Relaxed structures from a DFT study of Ta at the coincidence interface of Ru(0001) with β-Si3N4(0001)

They can include metastable forms and reference structures, such as a clean host or a free molecule. Learned potentials proposed many of the starting structures, and made any amorphous part.

A slab (N96Ru150Si72Ta), relaxed in r2SCAN with the first 67 atoms held:
319
Lattice="13.5215 0 0 -6.7608 11.71 0 0 0 35.77" pbc="T T F"
N 11.282 1.07 15.294
N 2.063 1.39 15.295
N 6.953 1.432 15.294
N 4.525 4.998 15.295
N 0.169 5.326 15.295
N 8.827 5.316 15.28
N -2.257 8.893 15.28
N 2.044 9.211 15.294
N 6.948 9.215 15.28
Si 5.221 1.648 15.429
Si -1.186 2.462 15.429
Si 9.543 3.704 15.356
Si -1.563 5.524 15.421
Si 5.563 6.399 15.421
Si 2.723 7.604 15.429
Si 5.194 9.401 15.356
Si -1.219 10.318 15.356
Si -4.003 11.5 15.421
N 4.496 0.027 15.486
N -2.228 3.9 15.486
N 4.488 7.787 15.486
N 9.013 0.001 16.692
Si 10.805 0.17 16.692
Si 7.971 1.469 16.692
N 8.974 2.833 16.679
N 2.252 3.904 16.69
Si 8.375 6.158 16.708
N -4.508 7.808 16.66
Si -2.761 8.08 16.708
Si 7.904 9.185 16.708
Si 1.502 10.075 16.692
N -0.181 10.261 16.679
N 4.724 10.329 16.679
Si 1.597 2.174 16.758
N -0.166 2.264 16.848
N 4.882 2.631 16.848
Si 4.079 4.202 16.758
Si 1.082 5.337 16.758
N 2.041 6.818 16.848
N -2.109 6.414 16.856
N 6.606 6.427 16.856
N -4.501 10.583 16.856
Ru -3.128 5.488 18.645
Ru 6.313 7.772 18.645
Ru -3.189 10.163 18.645
Ru 2.24 0.791 18.666
Ru -0.457 0.888 18.69
Ru 6.22 3.066 18.69
Ru 9.002 3.11 18.708
Ru 4.955 5.45 18.666
Ru 7.588 5.405 18.734
Ru -0.438 5.472 18.666
Ru -1.716 7.775 18.734
Ru 0.995 7.76 18.69
Ru -0.434 10.147 18.708
Ru -5.877 10.243 18.734
Ru 4.95 10.166 18.708
Ru 4.944 0.763 18.763
Ru 3.578 3.05 18.85
Ru -1.814 3.144 18.763
Ru 0.849 3.183 18.85
Ru 2.329 5.48 18.85
Ru -4.508 7.808 18.815
Ru 3.627 7.806 18.763
Ru 7.614 0.785 18.866
Ru 10.392 0.82 18.866
Ru 2.272 10.108 18.866
Ta 6.986 4.117 6.168
N 4.538 0.008 6.517
N -2.262 3.919 6.494
N 4.527 7.711 6.494
Si 9.458 3.604 6.585
Si 5.685 6.268 6.631
N 11.262 1.091 6.684
N 2.108 1.445 6.69
N 0.209 5.335 6.713
N -2.268 8.859 6.683
N 2.062 9.187 6.708
N 6.956 9.218 6.689
N 6.845 1.95 6.767
N 5.002 4.654 6.837
Si 2.813 0.029 6.943
Si 12.081 2.449 6.926
N 8.52 5.107 6.859
Si 5.367 9.186 6.924
Si -1.441 10.202 6.941
Si 5.269 1.507 7.01
Si -1.377 5.319 6.96
Si 2.866 7.816 6.959
N 8.963 0.019 7.986
Si 10.751 0.196 8.01
Si 1.556 2.305 8.04
N 2.287 3.923 8.03
N -4.497 7.798 8.036
Si -2.75 7.978 8.042
Si 7.96 9.218 8.032
Si 1.548 10.087 8.03
Si 7.988 1.487 8.082
N -0.217 2.519 8.132
Si 4.036 4.058 8.131
Si 1.221 5.334 8.052
N -2.092 6.326 8.144
N 4.672 10.235 8.109
N -0.236 10.364 8.126
N -4.463 10.647 8.141
N 9.11 2.807 8.172
Si 8.265 6.231 8.155
N 6.536 6.488 8.207
N 2.342 6.718 8.158
N 4.572 2.373 8.27
N 11.296 0.99 9.544
N -2.227 3.894 9.55
N 1.973 1.426 9.564
N 6.98 1.468 9.563
Si -1.21 2.439 9.605
Si 9.523 3.724 9.571
N 4.534 4.922 9.59
N 8.772 5.33 9.586
N 0.251 5.382 9.569
Si -1.512 5.515 9.618
Si 5.538 6.389 9.601
Si 2.738 7.638 9.622
N 4.496 7.831 9.563
N -2.217 8.794 9.552
N 1.97 9.235 9.556
N 7.005 9.294 9.554
Si 5.24 9.443 9.592
Si -1.222 10.246 9.611
Si -4.046 11.536 9.621
N -2.267 11.681 9.575
Si 5.218 1.584 9.684
N 9.011 0.004 10.989
Si 10.772 0.188 10.992
Si 7.982 1.439 11.003
Si 1.531 2.288 11.009
N -0.228 2.457 11.04
N 9.015 2.874 11.017
N 2.252 3.902 11.008
Si 4.006 4.095 11.028
Si 1.216 5.336 11.011
Si 8.287 6.192 11.016
N -2.02 6.372 11.041
N 6.526 6.375 11.05
N 2.249 6.773 11.047
N 9.011 7.806 10.991
Si -2.754 7.981 10.996
Si 7.971 9.234 10.995
Si 1.535 10.099 10.998
N -0.229 10.274 11.023
N 4.736 10.286 11.02
N -4.518 10.674 11.046
N 4.729 2.472 11.081
N 11.285 1.032 12.441
N 6.986 1.457 12.447
N 8.77 5.326 12.449
N -2.24 8.836 12.434
N 2.008 9.229 12.443
N 6.983 9.257 12.437
N 4.504 0.002 12.499
N 2.01 1.421 12.454
Si 5.225 1.617 12.522
Si -1.213 2.474 12.494
Si 9.511 3.718 12.461
N -2.251 3.905 12.492
N 4.521 4.939 12.465
N 0.225 5.354 12.454
Si -1.535 5.517 12.495
Si 5.547 6.381 12.497
Si 2.747 7.621 12.5
N 4.504 7.806 12.497
Si 5.221 9.421 12.462
Si -1.218 10.281 12.468
Si -4.015 11.526 12.498
N 9.014 0.001 13.907
Si 10.778 0.183 13.879
Si 7.979 1.438 13.884
Si 1.536 2.285 13.894
N -0.221 2.462 13.937
N 9.02 2.867 13.891
N 2.251 3.904 13.917
Si 4.008 4.096 13.901
Si 1.208 5.333 13.895
Si 8.294 6.196 13.878
N -2.03 6.381 13.936
N 6.538 6.377 13.941
N 2.239 6.766 13.94
N -4.509 7.809 13.89
Si -2.754 7.992 13.873
Si 7.973 9.235 13.872
Si 1.53 10.094 13.882
N -0.232 10.281 13.891
N 4.733 10.274 13.89
N -4.512 10.666 13.937
N 4.735 2.486 13.951
Ru 0.914 1.538 20.808
Ru 3.59 1.502 20.829
Ru 6.286 1.565 20.815
Ru 11.734 1.575 20.816
Ru -0.495 3.942 20.829
Ru 4.968 3.925 20.808
Ru 7.649 3.887 20.795
Ru 10.34 3.919 20.768
Ru 0.873 6.241 20.807
Ru 9.008 6.202 20.79
Ru 3.661 6.26 20.828
Ru -3.118 8.602 20.791
Ru -0.434 8.583 20.795
Ru 2.259 8.562 20.817
Ru 4.985 8.599 20.769
Ru 7.627 8.61 20.791
Ru -1.807 10.896 20.767
Ru 6.304 10.945 20.794
Ru 8.991 1.58 20.888
Ru 2.252 3.901 20.854
Ru -1.828 6.234 20.871
Ru 6.312 6.27 20.871
Ru -4.489 10.912 20.87
Ru 0.894 10.897 20.888
Ru 3.634 10.936 20.889
Ru 2.248 0.773 22.945
Ru 0.883 3.117 22.949
Ru 3.617 3.11 22.948
Ru -0.456 5.471 22.944
Ru 2.256 5.482 22.948
Ru 4.964 5.465 22.944
Ru 7.665 5.461 22.939
Ru 10.348 5.459 22.947
Ru -1.802 7.811 22.94
Ru 6.312 7.824 22.947
Ru -3.144 10.139 22.947
Ru 7.656 10.149 22.94
Ru 4.962 0.764 22.965
Ru 7.645 0.776 22.958
Ru 10.369 0.795 22.958
Ru 13.065 0.783 22.954
Ru 6.306 3.117 22.953
Ru 9.012 3.144 22.954
Ru 11.701 3.127 22.964
Ru 0.906 7.808 22.953
Ru 3.616 7.818 22.965
Ru 9.013 7.806 22.959
Ru -0.471 10.137 22.955
Ru 2.265 10.14 22.957
Ru 4.976 10.139 22.955
Ru 0.903 1.56 25.111
Ru 3.601 1.558 25.109
Ru 6.306 1.562 25.115
Ru 9.012 1.56 25.114
Ru 11.722 1.559 25.116
Ru -0.45 3.903 25.109
Ru 2.252 3.901 25.088
Ru 4.954 3.902 25.111
Ru 7.659 3.903 25.107
Ru 10.362 3.905 25.112
Ru -1.807 6.243 25.115
Ru 0.899 6.239 25.111
Ru 3.606 6.239 25.11
Ru 6.31 6.245 25.114
Ru 9.011 6.242 25.103
Ru -3.155 8.583 25.102
Ru -0.453 8.582 25.107
Ru 2.251 8.579 25.114
Ru 4.961 8.586 25.113
Ru 7.661 8.587 25.102
Ru -4.507 10.923 25.116
Ru -1.806 10.921 25.113
Ru 0.901 10.924 25.115
Ru 3.605 10.927 25.116
Ru 6.312 10.927 25.109
Ru -0.449 0.777 27.248
Ru 2.253 0.777 27.237
Ru 4.955 0.775 27.25
Ru 7.661 0.776 27.24
Ru 10.365 0.776 27.241
Ru 0.9 3.119 27.241
Ru 3.604 3.117 27.241
Ru 6.307 3.12 27.248
Ru 9.011 3.12 27.241
Ru -0.452 5.459 27.237
Ru 2.253 5.46 27.24
Ru 4.956 5.46 27.236
Ru 7.662 5.462 27.239
Ru 10.363 5.463 27.242
Ru -1.806 7.803 27.24
Ru 0.898 7.8 27.249
Ru 6.311 7.803 27.242
Ru -3.157 10.141 27.242
Ru -0.452 10.142 27.241
Ru 2.252 10.144 27.242
Ru 4.958 10.145 27.241
Ru 7.661 10.142 27.24
Ru 11.717 3.12 27.251
Ru 3.606 7.802 27.251
Ru 9.013 7.802 27.253
Ru 0.899 1.56 29.289
Ru 3.605 1.555 29.288
Ru 6.309 1.558 29.288
Ru 9.012 1.556 29.288
Ru 11.719 1.555 29.288
Ru -0.453 3.898 29.288
Ru 2.253 3.898 29.281
Ru 4.953 3.896 29.288
Ru 7.662 3.899 29.287
Ru 10.364 3.9 29.288
Ru -1.803 6.24 29.293
Ru 0.904 6.239 29.288
Ru 3.605 6.241 29.288
Ru 6.307 6.24 29.293
Ru 9.012 6.24 29.29
Ru -3.156 8.582 29.29
Ru -0.454 8.583 29.288
Ru 2.25 8.58 29.288
Ru 4.96 8.583 29.288
Ru 7.661 8.582 29.29
Ru -4.509 10.926 29.294
Ru -1.805 10.922 29.288
Ru 0.901 10.925 29.288
Ru 3.603 10.925 29.289
Ru 6.31 10.922 29.287

A slab (N96Ru150Si72Ta), relaxed in r2SCAN with the first 67 atoms held:
319
Lattice="13.5215 0 0 -6.7608 11.71 0 0 0 35.77" pbc="T T F"
N 11.282 1.07 15.294
N 2.063 1.39 15.295
N 6.953 1.432 15.294
N 4.525 4.998 15.295
N 0.169 5.326 15.295
N 8.827 5.316 15.28
N -2.257 8.893 15.28
N 2.044 9.211 15.294
N 6.948 9.215 15.28
Si 5.221 1.648 15.429
Si -1.186 2.462 15.429
Si 9.543 3.704 15.356
Si -1.563 5.524 15.421
Si 5.563 6.399 15.421
Si 2.723 7.604 15.429
Si 5.194 9.401 15.356
Si -1.219 10.318 15.356
Si -4.003 11.5 15.421
N 4.496 0.027 15.486
N -2.228 3.9 15.486
N 4.488 7.787 15.486
N 9.013 0.001 16.692
Si 10.805 0.17 16.692
Si 7.971 1.469 16.692
N 8.974 2.833 16.679
N 2.252 3.904 16.69
Si 8.375 6.158 16.708
N -4.508 7.808 16.66
Si -2.761 8.08 16.708
Si 7.904 9.185 16.708
Si 1.502 10.075 16.692
N -0.181 10.261 16.679
N 4.724 10.329 16.679
Si 1.597 2.174 16.758
N -0.166 2.264 16.848
N 4.882 2.631 16.848
Si 4.079 4.202 16.758
Si 1.082 5.337 16.758
N 2.041 6.818 16.848
N -2.109 6.414 16.856
N 6.606 6.427 16.856
N -4.501 10.583 16.856
Ru -3.128 5.488 18.645
Ru 6.313 7.772 18.645
Ru -3.189 10.163 18.645
Ru 2.24 0.791 18.666
Ru -0.457 0.888 18.69
Ru 6.22 3.066 18.69
Ru 9.002 3.11 18.708
Ru 4.955 5.45 18.666
Ru 7.588 5.405 18.734
Ru -0.438 5.472 18.666
Ru -1.716 7.775 18.734
Ru 0.995 7.76 18.69
Ru -0.434 10.147 18.708
Ru -5.877 10.243 18.734
Ru 4.95 10.166 18.708
Ru 4.944 0.763 18.763
Ru 3.578 3.05 18.85
Ru -1.814 3.144 18.763
Ru 0.849 3.183 18.85
Ru 2.329 5.48 18.85
Ru -4.508 7.808 18.815
Ru 3.627 7.806 18.763
Ru 7.614 0.785 18.866
Ru 10.392 0.82 18.866
Ru 2.272 10.108 18.866
Ta 6.457 3.997 6.168
N 4.575 0.068 6.493
N 11.246 3.932 6.517
N 4.498 7.791 6.495
Si 5.244 1.794 6.632
Si 5.668 6.389 6.597
N 11.22 1.108 6.684
N 2.06 1.419 6.701
N 0.222 5.318 6.695
N -2.23 8.902 6.702
N 2.035 9.222 6.707
N 6.949 9.21 6.679
N 6.984 2.009 6.833
N 8.406 4.959 6.761
Si 2.882 0.059 6.935
Si 12.092 2.427 6.944
N 4.835 4.829 6.87
Si 5.362 9.24 6.915
Si -1.444 10.285 6.947
Si 9.578 3.813 6.995
Si -1.354 5.363 6.952
Si 2.843 7.857 6.961
N 8.98 0.021 8.022
Si 10.747 0.2 8.032
Si 1.558 2.287 8.044
N 9.022 7.755 7.979
Si -2.75 8.007 8.026
Si 7.978 9.216 8.006
Si 1.53 10.101 8.044
Si 7.987 1.468 8.123
N -0.228 2.525 8.144
N 2.255 3.919 8.052
Si 1.226 5.341 8.054
Si 8.237 6.179 8.079
N -2.096 6.327 8.137
N 2.329 6.737 8.148
N 4.688 10.265 8.118
N -0.23 10.381 8.143
N -4.44 10.642 8.12
N 4.632 2.42 8.211
Si 3.991 4.046 8.166
N 6.534 6.488 8.183
N 9.18 2.775 8.254
N 7.017 9.291 9.538
N 11.3 1 9.557
N 1.97 1.421 9.567
N 6.99 1.467 9.582
Si 5.218 1.604 9.603
Si -1.206 2.442 9.624
N -2.223 3.91 9.575
N 4.519 4.934 9.599
N 8.758 5.314 9.556
N 0.252 5.396 9.565
Si -1.503 5.531 9.626
Si 5.534 6.387 9.586
Si 2.741 7.644 9.621
N 4.502 7.837 9.55
N -2.224 8.8 9.55
N 1.974 9.238 9.562
Si 5.254 9.446 9.589
Si -1.225 10.264 9.605
Si -4.038 11.529 9.607
N -2.271 11.691 9.563
Si 9.539 3.731 9.666
N 9.015 0.002 11.002
Si 10.774 0.186 11.001
Si 7.97 1.424 11.02
Si 1.539 2.288 11.011
N -0.224 2.464 11.049
N 2.255 3.903 11.011
Si 4.016 4.086 11.031
Si 1.223 5.337 11.011
Si 8.282 6.198 10.996
N -2.022 6.378 11.043
N 6.524 6.372 11.036
N 2.252 6.776 11.045
N 9.011 7.805 10.975
Si -2.756 7.99 10.992
Si 7.975 9.237 10.985
Si 1.532 10.097 11.002
N -0.231 10.274 11.025
N 4.747 10.287 11.018
N -4.517 10.672 11.039
N 4.736 2.467 11.053
N 9.016 2.863 11.057
N 11.289 1.032 12.445
N 8.77 5.33 12.437
N -2.243 8.838 12.434
N 2.009 9.228 12.446
N 6.987 9.255 12.431
N 4.502 0 12.497
N 2.011 1.42 12.455
N 6.982 1.452 12.457
Si 5.218 1.618 12.501
Si -1.211 2.474 12.502
Si 9.512 3.723 12.488
N -2.251 3.908 12.499
N 4.526 4.935 12.467
N 0.226 5.357 12.452
Si -1.532 5.522 12.498
Si 5.548 6.377 12.491
Si 2.749 7.621 12.5
N 4.507 7.805 12.492
Si 5.225 9.419 12.46
Si -1.22 10.283 12.466
Si -4.014 11.523 12.492
N 9.015 0 13.91
Si 10.778 0.181 13.881
Si 7.975 1.434 13.888
Si 1.539 2.285 13.894
N -0.218 2.464 13.941
N 4.734 2.483 13.944
N 9.017 2.866 13.902
N 2.252 3.904 13.917
Si 4.011 4.093 13.9
Si 1.21 5.332 13.895
Si 8.294 6.198 13.874
N -2.03 6.383 13.937
N 6.538 6.377 13.937
N 2.24 6.766 13.94
N -4.509 7.809 13.886
Si -2.754 7.995 13.872
Si 7.973 9.236 13.869
Si 1.528 10.093 13.882
N -0.233 10.28 13.891
N 4.735 10.273 13.888
N -4.513 10.667 13.936
Ru 0.914 1.538 20.808
Ru 3.59 1.502 20.829
Ru 6.286 1.565 20.815
Ru 11.734 1.575 20.816
Ru -0.495 3.942 20.829
Ru 4.968 3.924 20.808
Ru 7.649 3.887 20.795
Ru 10.34 3.919 20.768
Ru 0.873 6.241 20.807
Ru 9.008 6.202 20.79
Ru 3.661 6.26 20.828
Ru -3.117 8.602 20.791
Ru -0.434 8.583 20.795
Ru 2.259 8.562 20.817
Ru 4.985 8.599 20.769
Ru 7.627 8.609 20.79
Ru -1.807 10.896 20.767
Ru 6.304 10.945 20.794
Ru 8.991 1.58 20.888
Ru 2.252 3.901 20.854
Ru -1.828 6.234 20.871
Ru 6.312 6.27 20.871
Ru -4.489 10.912 20.87
Ru 0.894 10.897 20.888
Ru 3.634 10.936 20.889
Ru 2.248 0.773 22.945
Ru 0.883 3.117 22.949
Ru 3.617 3.11 22.948
Ru -0.456 5.471 22.944
Ru 2.256 5.482 22.948
Ru 4.964 5.465 22.944
Ru 7.664 5.46 22.939
Ru 10.348 5.459 22.947
Ru -1.802 7.811 22.941
Ru 6.312 7.824 22.947
Ru -3.144 10.139 22.947
Ru 7.656 10.148 22.94
Ru 4.962 0.764 22.965
Ru 7.645 0.776 22.958
Ru 10.369 0.795 22.958
Ru 13.065 0.783 22.954
Ru 6.306 3.117 22.953
Ru 9.012 3.144 22.954
Ru 11.701 3.127 22.964
Ru 0.906 7.808 22.953
Ru 3.616 7.818 22.965
Ru 9.013 7.806 22.959
Ru -0.471 10.137 22.954
Ru 2.265 10.14 22.957
Ru 4.976 10.139 22.955
Ru 0.903 1.56 25.111
Ru 3.601 1.558 25.109
Ru 6.306 1.561 25.114
Ru 9.012 1.559 25.113
Ru 11.722 1.559 25.115
Ru -0.45 3.902 25.109
Ru 2.252 3.9 25.088
Ru 4.954 3.902 25.111
Ru 7.659 3.903 25.107
Ru 10.362 3.904 25.112
Ru -1.807 6.242 25.115
Ru 0.899 6.239 25.111
Ru 3.606 6.239 25.11
Ru 6.31 6.245 25.114
Ru 9.011 6.241 25.103
Ru -3.154 8.583 25.102
Ru -0.453 8.582 25.107
Ru 2.251 8.578 25.114
Ru 4.961 8.586 25.113
Ru 7.661 8.586 25.102
Ru -4.507 10.922 25.116
Ru -1.806 10.921 25.113
Ru 0.901 10.924 25.115
Ru 3.605 10.927 25.116
Ru 6.312 10.927 25.109
Ru -0.449 0.776 27.248
Ru 2.253 0.777 27.237
Ru 4.955 0.775 27.25
Ru 7.661 0.776 27.24
Ru 10.365 0.776 27.241
Ru 0.9 3.119 27.241
Ru 3.604 3.117 27.241
Ru 6.307 3.12 27.248
Ru 9.011 3.12 27.241
Ru -0.452 5.459 27.237
Ru 2.253 5.46 27.24
Ru 4.956 5.46 27.236
Ru 7.662 5.462 27.239
Ru 10.363 5.462 27.242
Ru -1.806 7.803 27.24
Ru 0.898 7.8 27.249
Ru 6.311 7.803 27.242
Ru -3.157 10.14 27.242
Ru -0.452 10.141 27.241
Ru 2.252 10.143 27.242
Ru 4.958 10.145 27.241
Ru 7.662 10.141 27.24
Ru 11.717 3.12 27.251
Ru 3.606 7.801 27.251
Ru 9.013 7.802 27.253
Ru 0.899 1.56 29.289
Ru 3.605 1.555 29.288
Ru 6.31 1.558 29.288
Ru 9.012 1.556 29.288
Ru 11.719 1.555 29.288
Ru -0.453 3.897 29.288
Ru 2.253 3.898 29.281
Ru 4.953 3.896 29.288
Ru 7.662 3.898 29.287
Ru 10.364 3.9 29.287
Ru -1.803 6.24 29.293
Ru 0.904 6.239 29.288
Ru 3.604 6.24 29.288
Ru 6.307 6.239 29.293
Ru 9.012 6.24 29.29
Ru -3.156 8.582 29.29
Ru -0.454 8.582 29.288
Ru 2.25 8.579 29.288
Ru 4.96 8.583 29.288
Ru 7.661 8.582 29.29
Ru -4.509 10.926 29.294
Ru -1.805 10.921 29.288
Ru 0.901 10.925 29.288
Ru 3.603 10.925 29.289
Ru 6.31 10.922 29.287

A slab (N96Ru150Si72Ta, net moment 1 μB), relaxed in r2SCAN with the first 67 atoms held:
319
Lattice="13.5215 0 0 -6.7608 11.71 0 0 0 35.77" pbc="T T F"
N 11.282 1.07 15.294
N 2.063 1.39 15.295
N 6.953 1.432 15.294
N 4.525 4.998 15.295
N 0.169 5.326 15.295
N 8.827 5.316 15.28
N -2.257 8.893 15.28
N 2.044 9.211 15.294
N 6.948 9.215 15.28
Si 5.221 1.648 15.429
Si -1.186 2.462 15.429
Si 9.543 3.704 15.356
Si -1.563 5.524 15.421
Si 5.563 6.399 15.421
Si 2.723 7.604 15.429
Si 5.194 9.401 15.356
Si -1.219 10.318 15.356
Si -4.003 11.5 15.421
N 4.496 0.027 15.486
N -2.228 3.9 15.486
N 4.488 7.787 15.486
N 9.013 0.001 16.692
Si 10.805 0.17 16.692
Si 7.971 1.469 16.692
N 8.974 2.833 16.679
N 2.252 3.904 16.69
Si 8.375 6.158 16.708
N -4.508 7.808 16.66
Si -2.761 8.08 16.708
Si 7.904 9.185 16.708
Si 1.502 10.075 16.692
N -0.181 10.261 16.679
N 4.724 10.329 16.679
Si 1.597 2.174 16.758
N -0.166 2.264 16.848
N 4.882 2.631 16.848
Si 4.079 4.202 16.758
Si 1.082 5.337 16.758
N 2.041 6.818 16.848
N -2.109 6.414 16.856
N 6.606 6.427 16.856
N -4.501 10.583 16.856
Ru -3.128 5.488 18.645
Ru 6.313 7.772 18.645
Ru -3.189 10.163 18.645
Ru 2.24 0.791 18.666
Ru -0.457 0.888 18.69
Ru 6.22 3.066 18.69
Ru 9.002 3.11 18.708
Ru 4.955 5.45 18.666
Ru 7.588 5.405 18.734
Ru -0.438 5.472 18.666
Ru -1.716 7.775 18.734
Ru 0.995 7.76 18.69
Ru -0.434 10.147 18.708
Ru -5.877 10.243 18.734
Ru 4.95 10.166 18.708
Ru 4.944 0.763 18.763
Ru 3.578 3.05 18.85
Ru -1.814 3.144 18.763
Ru 0.849 3.183 18.85
Ru 2.329 5.48 18.85
Ru -4.508 7.808 18.815
Ru 3.627 7.806 18.763
Ru 7.614 0.785 18.866
Ru 10.392 0.82 18.866
Ru 2.272 10.108 18.866
Ta 6.997 4.133 6.196
N 4.533 0.006 6.517
N -2.255 3.917 6.495
N 4.525 7.716 6.495
Si 9.463 3.614 6.582
Si 5.674 6.264 6.626
N 11.265 1.086 6.687
N 2.101 1.444 6.692
N 0.211 5.338 6.714
N -2.267 8.858 6.683
N 2.059 9.187 6.709
N 6.957 9.221 6.693
N 6.851 1.914 6.756
N 4.967 4.665 6.821
N 8.559 5.133 6.842
Si 2.809 0.03 6.944
Si 12.082 2.446 6.926
Si 5.368 9.187 6.925
Si -1.442 10.202 6.939
Si 5.28 1.493 7.018
Si -1.375 5.319 6.959
Si 2.865 7.818 6.958
N 8.965 0.018 7.991
Si 10.751 0.194 8.012
Si 1.554 2.306 8.042
N 2.282 3.922 8.038
N -4.496 7.803 8.043
Si -2.75 7.978 8.042
Si 7.962 9.22 8.034
Si 1.547 10.088 8.03
Si 7.986 1.485 8.075
N -0.219 2.518 8.135
Si 4.032 4.061 8.122
Si 1.221 5.334 8.053
Si 8.275 6.231 8.145
N -2.09 6.326 8.145
N 4.672 10.233 8.112
N -0.237 10.364 8.126
N -4.463 10.649 8.143
N 9.102 2.813 8.17
N 6.539 6.473 8.203
N 2.342 6.719 8.159
N 4.577 2.374 8.265
N 11.295 0.99 9.546
N 1.973 1.426 9.566
N 6.98 1.468 9.564
Si -1.211 2.44 9.605
Si 9.519 3.726 9.569
N -2.229 3.894 9.552
N 4.533 4.92 9.589
N 8.774 5.333 9.585
N 0.25 5.383 9.571
Si -1.513 5.515 9.618
Si 5.54 6.383 9.597
Si 2.74 7.637 9.621
N 4.499 7.828 9.565
N -2.215 8.795 9.553
N 1.971 9.234 9.558
N 7.005 9.293 9.556
Si 5.24 9.441 9.592
Si -1.222 10.248 9.611
Si -4.045 11.537 9.622
N -2.266 11.683 9.578
Si 5.22 1.588 9.683
N 9.011 0.004 10.994
Si 10.771 0.188 10.992
Si 7.982 1.439 11.001
Si 1.531 2.289 11.009
N -0.229 2.457 11.042
N 9.014 2.875 11.018
N 2.251 3.903 11.012
Si 4.005 4.096 11.025
Si 1.216 5.336 11.01
Si 8.288 6.192 11.013
N -2.02 6.373 11.043
N 2.249 6.773 11.049
N 9.011 7.807 10.996
Si -2.754 7.982 10.995
Si 7.972 9.233 10.995
Si 1.536 10.099 10.998
N -0.228 10.274 11.024
N 4.736 10.285 11.021
N -4.518 10.674 11.047
N 4.729 2.472 11.082
N 6.526 6.373 11.05
N 11.285 1.032 12.442
N 6.986 1.457 12.448
N 8.771 5.327 12.449
N -2.239 8.836 12.435
N 2.008 9.229 12.445
N 6.983 9.257 12.438
N 4.504 0.002 12.502
N 2.01 1.421 12.455
Si 5.225 1.618 12.521
Si -1.214 2.474 12.493
Si 9.511 3.718 12.46
N -2.251 3.906 12.495
N 4.521 4.939 12.465
N 0.225 5.354 12.456
Si -1.535 5.517 12.495
Si 5.547 6.381 12.495
Si 2.747 7.621 12.499
N 4.504 7.806 12.5
Si 5.221 9.421 12.462
Si -1.218 10.281 12.467
Si -4.015 11.526 12.497
N 9.014 0.001 13.911
Si 10.778 0.183 13.878
Si 7.979 1.439 13.882
Si 1.535 2.286 13.893
N -0.221 2.462 13.939
N 9.02 2.868 13.893
N 2.251 3.904 13.92
Si 4.008 4.096 13.899
Si 1.208 5.333 13.894
Si 8.294 6.196 13.876
N -2.029 6.381 13.938
N 6.538 6.377 13.942
N 2.239 6.766 13.942
N -4.509 7.809 13.893
Si -2.754 7.992 13.871
Si 7.973 9.235 13.871
Si 1.529 10.094 13.88
N -0.232 10.281 13.893
N 4.733 10.274 13.892
N -4.512 10.667 13.939
N 4.735 2.486 13.952
Ru 0.914 1.539 20.808
Ru 3.59 1.502 20.829
Ru 6.286 1.566 20.815
Ru 11.733 1.576 20.816
Ru -0.495 3.942 20.829
Ru 4.968 3.925 20.808
Ru 7.649 3.887 20.795
Ru 10.34 3.92 20.769
Ru 0.873 6.242 20.807
Ru 9.008 6.203 20.791
Ru 3.66 6.261 20.828
Ru -3.118 8.603 20.791
Ru -0.434 8.584 20.795
Ru 2.259 8.563 20.817
Ru 4.985 8.6 20.769
Ru 7.627 8.61 20.791
Ru -1.806 10.896 20.767
Ru 6.304 10.946 20.794
Ru 8.99 1.581 20.888
Ru 2.252 3.902 20.854
Ru -1.828 6.235 20.872
Ru 6.312 6.271 20.871
Ru -4.489 10.912 20.87
Ru 0.894 10.898 20.888
Ru 3.634 10.937 20.889
Ru 2.248 0.774 22.945
Ru 0.883 3.118 22.949
Ru 3.617 3.111 22.949
Ru -0.456 5.472 22.944
Ru 2.256 5.483 22.948
Ru 4.964 5.466 22.944
Ru 7.664 5.462 22.94
Ru 10.348 5.46 22.947
Ru -1.802 7.812 22.941
Ru 6.311 7.825 22.948
Ru -3.144 10.141 22.947
Ru 7.656 10.15 22.94
Ru 4.962 0.765 22.965
Ru 7.645 0.777 22.958
Ru 10.369 0.797 22.958
Ru 13.065 0.785 22.954
Ru 6.306 3.119 22.953
Ru 9.012 3.145 22.954
Ru 11.701 3.129 22.964
Ru -4.509 7.808 22.96
Ru 0.906 7.809 22.953
Ru 3.616 7.819 22.965
Ru -0.471 10.139 22.955
Ru 2.265 10.141 22.958
Ru 4.976 10.141 22.955
Ru 0.903 1.562 25.111
Ru 3.601 1.56 25.11
Ru 6.306 1.563 25.115
Ru 9.011 1.561 25.114
Ru 11.721 1.561 25.116
Ru -0.451 3.904 25.11
Ru 2.252 3.902 25.088
Ru 4.954 3.904 25.111
Ru 7.658 3.905 25.107
Ru 10.361 3.906 25.112
Ru -1.807 6.245 25.116
Ru 0.899 6.241 25.112
Ru 3.606 6.241 25.11
Ru 6.31 6.247 25.115
Ru 9.01 6.243 25.104
Ru -3.155 8.585 25.102
Ru -0.453 8.584 25.107
Ru 2.25 8.581 25.115
Ru 4.961 8.588 25.113
Ru 7.661 8.588 25.103
Ru -4.507 10.925 25.116
Ru -1.806 10.923 25.113
Ru 0.901 10.926 25.116
Ru 3.605 10.929 25.116
Ru 6.311 10.929 25.109
Ru -0.449 0.779 27.248
Ru 2.252 0.779 27.237
Ru 7.661 0.778 27.241
Ru 10.364 0.778 27.241
Ru 0.9 3.121 27.241
Ru 3.604 3.119 27.241
Ru 6.307 3.122 27.248
Ru 9.011 3.122 27.241
Ru -0.453 5.462 27.237
Ru 2.252 5.462 27.241
Ru 4.956 5.462 27.236
Ru 7.662 5.464 27.24
Ru 10.362 5.465 27.242
Ru -1.807 7.805 27.241
Ru 0.898 7.802 27.249
Ru 6.311 7.805 27.243
Ru -3.157 10.143 27.243
Ru -0.452 10.144 27.241
Ru 2.252 10.146 27.242
Ru 4.958 10.148 27.242
Ru 7.661 10.144 27.241
Ru 4.955 0.777 27.25
Ru 11.716 3.122 27.251
Ru 3.606 7.804 27.251
Ru 9.013 7.804 27.253
Ru 0.899 1.563 29.289
Ru 3.604 1.557 29.288
Ru 6.309 1.561 29.288
Ru 9.012 1.558 29.289
Ru 11.718 1.557 29.288
Ru -0.453 3.9 29.288
Ru 2.253 3.9 29.281
Ru 4.953 3.898 29.288
Ru 7.662 3.901 29.287
Ru 10.363 3.903 29.288
Ru -1.804 6.242 29.294
Ru 0.903 6.242 29.289
Ru 3.604 6.243 29.289
Ru 6.307 6.242 29.293
Ru 9.012 6.243 29.29
Ru -3.156 8.585 29.291
Ru -0.454 8.585 29.288
Ru 2.25 8.582 29.288
Ru 4.959 8.586 29.289
Ru 7.66 8.584 29.29
Ru -4.509 10.928 29.294
Ru -1.806 10.924 29.288
Ru 0.901 10.927 29.289
Ru 3.603 10.928 29.289
Ru 6.31 10.925 29.287
